Relaxed structures: P63/mmc MoTe2(0001) on P3121 AlPO4(0001)

7 cells of MoTe2(0001) on 4 of AlPO4(0001), with [5-4-10] along [11-20]; the film is strained by +4.3% and +4.3% in the plane and −2.8% along its normal. The learned potential PET-MAD placed the film on the substrate, for up to three pairs of terminations. DFT then relaxed up to 6 Å on each side of the interface, with the rest of the substrate held and the rest of the film rigid, and the same atoms of each slab alone.

The interface (24 Al, 28 Mo, 96 O, 24 P and 56 Te atoms), relaxed in r2SCAN+rVV10:
228
Lattice="-9.7838 0 0 4.8919 -8.473 0 0 0 61.44" pbc="T T F"
O -2.361 -8.274 6.966
O -4.807 -4.038 6.966
O 2.926 -8.211 7.224
O 0.48 -3.975 7.224
Al 4.187 -7.574 8.308
O -5.957 -5.863 8.348
O -1.262 -5.642 8.318
P -5.176 -4.503 8.289
Al 1.741 -3.338 8.308
O -8.403 -1.627 8.348
O -3.708 -1.406 8.318
P -7.622 -0.267 8.289
P -0.474 -4.415 8.379
P -2.92 -0.179 8.379
O -3.867 -7.634 8.917
O 1.276 -7.395 8.925
O -6.313 -3.398 8.917
O -1.17 -3.158 8.925
O -4.122 -4.649 9.413
O -6.567 -0.412 9.413
O 0.852 -4.548 9.457
O -1.594 -0.312 9.457
Al -3.585 -6.176 10.099
Al 1.243 -6.166 10.144
Al -6.031 -1.939 10.099
Al -1.204 -1.93 10.144
O -2.103 -5.99 10.932
O 2.772 -5.958 10.941
O -4.549 -1.753 10.932
O 0.326 -1.721 10.941
O -4.697 -6.685 11.373
O 0.216 -6.67 11.445
O -7.143 -2.449 11.373
O -2.23 -2.434 11.445
P -1.178 -6.508 12.025
P 3.709 -6.5 12.012
P -3.624 -2.271 12.025
P 1.263 -2.264 12.012
O -1.656 -7.855 12.547
O 3.236 -7.855 12.547
O -4.102 -3.619 12.547
O 0.79 -3.619 12.547
O -6.046 -5.511 13.181
O -1.154 -5.511 13.181
O -8.492 -1.275 13.181
O -3.6 -1.275 13.181
Al -5.081 -4.237 13.85
Al -0.189 -4.237 13.85
Al -7.526 0 13.85
Al -2.635 0 13.85
O -3.6 -7.198 14.519
O 1.292 -7.198 14.519
O -6.046 -2.962 14.519
O -1.154 -2.962 14.519
O -4.102 -4.854 15.152
O 0.79 -4.854 15.152
O -6.548 -0.618 15.152
O -1.656 -0.618 15.152
P -3.573 -6.189 15.664
P 1.319 -6.189 15.664
P -6.019 -1.952 15.664
P -1.127 -1.952 15.664
O -2.153 -5.979 16.175
O 2.739 -5.979 16.175
O -4.599 -1.743 16.175
O 0.293 -1.743 16.175
O -4.434 -6.717 16.808
O 0.458 -6.717 16.808
O -6.88 -2.48 16.808
O -1.988 -2.48 16.808
Al -1.129 -6.518 17.477
Al 3.763 -6.518 17.477
Al -3.575 -2.282 17.477
Al 1.317 -2.282 17.477
O -1.75 -7.992 18.146
O 3.142 -7.992 18.146
O -4.196 -3.755 18.146
O 0.696 -3.755 18.146
O -5.975 -5.362 18.78
O -1.083 -5.362 18.78
O -8.421 -1.125 18.78
O -3.529 -1.125 18.78
P -5.083 -4.237 19.291
P -0.191 -4.237 19.291
P -7.529 0 19.291
P -2.638 0 19.291
O -3.529 -7.348 19.802
O 1.363 -7.348 19.802
O -5.975 -3.111 19.802
O -1.083 -3.111 19.802
O -4.196 -4.718 20.436
O 0.696 -4.718 20.436
O -6.642 -0.481 20.436
O -1.75 -0.481 20.436
Al -3.575 -6.191 21.105
Al 1.317 -6.191 21.105
Al -6.021 -1.955 21.105
Al -1.129 -1.955 21.105
O -1.988 -5.993 21.774
O 2.904 -5.993 21.774
O -4.434 -1.756 21.774
O 0.458 -1.756 21.774
O -4.599 -6.73 22.408
O 0.293 -6.73 22.408
O -7.045 -2.494 22.408
O -2.153 -2.494 22.408
P -5.999 -6.454 22.943
P -1.127 -6.511 22.916
P -8.435 -2.15 22.945
P -3.555 -2.178 22.968
O -1.647 -7.809 23.532
O 0.803 -3.45 23.526
O 3.334 -7.722 23.658
O -4.114 -3.417 23.658
O -5.991 -5.313 23.93
O -1.19 -5.45 23.999
O -8.487 -1.052 24.022
O -3.451 -1.018 23.953
Al -0.338 -4.111 24.595
Al -2.745 -8.208 24.843
Al -5.268 -4.089 24.861
Al 2.413 -8.459 24.973
O -6.317 -2.703 25.194
O -1.508 -3.073 25.364
O -3.392 -6.699 25.539
O 1.604 -7.143 25.805
O 0.63 -4.809 25.885
O -1.426 -0.791 26.229
O -4.068 -4.344 26.265
P -5.982 -1.739 26.341
O -4.46 -1.455 26.33
O -6.868 -0.506 26.252
O -6.661 -5.189 26.437
P 1.771 -5.781 26.49
P -1.4 -2.259 26.67
P -3.333 -5.745 26.76
O -1.855 -5.347 27.04
O -0.18 -2.837 27.431
Al -4.213 -2.901 27.469
Al -0.293 -4.679 27.55
O -6.002 -2.547 27.683
O -2.533 -2.545 27.675
O 1.072 -5.802 27.9
O -4.069 -6.176 27.957
Te 0.128 -8.438 30.351
Te -3.357 -7.314 30.411
Te 2.964 -6.028 30.362
Te -0.588 -4.783 30.413
Te -4.107 -3.595 30.367
Te -7.603 -2.37 30.378
Te -1.251 -1.129 30.386
Mo 2.222 -8.024 32.117
Mo -1.274 -6.851 32.114
Mo -4.747 -5.65 32.104
Mo 1.558 -4.405 32.105
Mo -1.993 -3.148 32.088
Mo -5.496 -1.97 32.098
Mo -8.969 -0.801 32.182
Te -0.58 -4.791 33.822
Te -4.082 -3.594 33.825
Te 0.121 -8.442 33.857
Te -3.356 -7.235 33.886
Te 2.939 -6.019 33.857
Te -7.55 -2.413 33.885
Te -1.309 -1.175 33.884
Te 2.218 -8.027 37.392
Te -1.276 -6.817 37.392
Te -4.77 -5.606 37.392
Te 1.52 -4.396 37.392
Te -1.975 -3.185 37.392
Te -5.469 -1.975 37.392
Te -8.963 -0.764 37.392
Mo 0.121 -8.428 39.141
Mo -3.374 -7.218 39.141
Mo 2.916 -6.007 39.141
Mo -0.578 -4.797 39.141
Mo -4.073 -3.587 39.141
Mo -7.567 -2.376 39.141
Mo -1.277 -1.166 39.141
Te 2.214 -8.026 40.892
Te -1.28 -6.816 40.892
Te -4.775 -5.605 40.892
Te 1.515 -4.395 40.892
Te -1.979 -3.184 40.892
Te -5.473 -1.974 40.892
Te -8.968 -0.763 40.892
Te 0.12 -8.428 44.312
Te -3.374 -7.218 44.312
Te 2.915 -6.007 44.312
Te -0.579 -4.797 44.312
Te -4.073 -3.587 44.312
Te -7.568 -2.376 44.312
Te -1.278 -1.166 44.312
Mo 2.216 -8.026 46.062
Mo -1.278 -6.816 46.062
Mo -4.772 -5.605 46.062
Mo 1.517 -4.395 46.062
Mo -1.977 -3.184 46.062
Mo -5.471 -1.974 46.062
Mo -8.966 -0.764 46.062
Te 0.119 -8.426 47.809
Te -3.376 -7.215 47.809
Te 2.914 -6.005 47.809
Te -0.58 -4.795 47.809
Te -4.075 -3.584 47.809
Te -7.569 -2.374 47.809
Te -1.279 -1.163 47.809
Te 2.223 -8.026 51.175
Te -1.271 -6.816 51.175
Te -4.765 -5.605 51.175
Te 1.524 -4.395 51.175
Te -1.97 -3.184 51.175
Te -5.464 -1.974 51.175
Te -8.958 -0.763 51.175
Mo 0.126 -8.429 52.918
Mo -3.369 -7.218 52.918
Mo 2.921 -6.008 52.918
Mo -0.573 -4.798 52.918
Mo -4.067 -3.587 52.918
Mo -7.562 -2.377 52.918
Mo -1.272 -1.166 52.918
Te 2.219 -8.024 54.664
Te -1.275 -6.814 54.664
Te -4.769 -5.603 54.664
Te 1.52 -4.393 54.664
Te -1.974 -3.182 54.664
Te -5.468 -1.972 54.664
Te -8.963 -0.761 54.664

The strained slab of P63/mmc MoTe2(0001) alone (28 Mo and 56 Te atoms), relaxed in r2SCAN+rVV10:
84
Lattice="-9.7838 0 0 4.8919 -8.473 0 0 0 38.4" pbc="T T F"
Te 0.113 -8.44 7.108
Te -3.381 -7.229 7.108
Te 2.909 -6.019 7.108
Te -0.586 -4.808 7.108
Te -4.08 -3.598 7.108
Te -7.574 -2.388 7.108
Te -1.284 -1.177 7.108
Mo 2.211 -8.037 8.847
Mo -1.283 -6.827 8.847
Mo -4.777 -5.616 8.847
Mo 1.512 -4.406 8.847
Mo -1.982 -3.195 8.847
Mo -5.476 -1.985 8.847
Mo -8.97 -0.775 8.847
Te 0.113 -8.44 10.589
Te -3.381 -7.23 10.589
Te 2.909 -6.019 10.589
Te -0.585 -4.809 10.589
Te -4.08 -3.598 10.589
Te -7.574 -2.388 10.589
Te -1.284 -1.177 10.589
Te 2.213 -8.044 13.988
Te -1.282 -6.834 13.988
Te -4.776 -5.623 13.988
Te 1.514 -4.413 13.988
Te -1.98 -3.202 13.988
Te -5.475 -1.992 13.988
Te -8.969 -0.781 13.988
Mo 0.115 -8.445 15.738
Mo -3.38 -7.235 15.738
Mo 2.91 -6.024 15.738
Mo -0.584 -4.814 15.738
Mo -4.078 -3.604 15.738
Mo -7.573 -2.393 15.738
Mo -1.283 -1.183 15.738
Te 2.208 -8.043 17.489
Te -1.286 -6.833 17.489
Te -4.78 -5.622 17.489
Te 1.509 -4.412 17.489
Te -1.985 -3.201 17.489
Te -5.479 -1.991 17.489
Te -8.973 -0.78 17.489
Te 0.114 -8.445 20.909
Te -3.38 -7.235 20.909
Te 2.909 -6.024 20.909
Te -0.585 -4.814 20.909
Te -4.079 -3.604 20.909
Te -7.573 -2.393 20.909
Te -1.284 -1.183 20.909
Mo 2.21 -8.043 22.659
Mo -1.284 -6.833 22.659
Mo -4.778 -5.622 22.659
Mo 1.511 -4.412 22.659
Mo -1.983 -3.202 22.659
Mo -5.477 -1.991 22.659
Mo -8.971 -0.781 22.659
Te 0.113 -8.443 24.406
Te -3.381 -7.233 24.406
Te 2.908 -6.022 24.406
Te -0.586 -4.812 24.406
Te -4.08 -3.601 24.406
Te -7.575 -2.391 24.406
Te -1.285 -1.181 24.406
Te 2.217 -8.043 27.771
Te -1.277 -6.833 27.771
Te -4.771 -5.622 27.771
Te 1.519 -4.412 27.771
Te -1.976 -3.201 27.771
Te -5.47 -1.991 27.771
Te -8.964 -0.78 27.771
Mo 0.12 -8.446 29.515
Mo -3.374 -7.235 29.515
Mo 2.915 -6.025 29.515
Mo -0.579 -4.815 29.515
Mo -4.073 -3.604 29.515
Mo -7.567 -2.394 29.515
Mo -1.278 -1.183 29.515
Te 2.213 -8.041 31.261
Te -1.281 -6.831 31.261
Te -4.775 -5.62 31.261
Te 1.514 -4.41 31.261
Te -1.98 -3.199 31.261
Te -5.474 -1.989 31.261
Te -8.968 -0.778 31.261
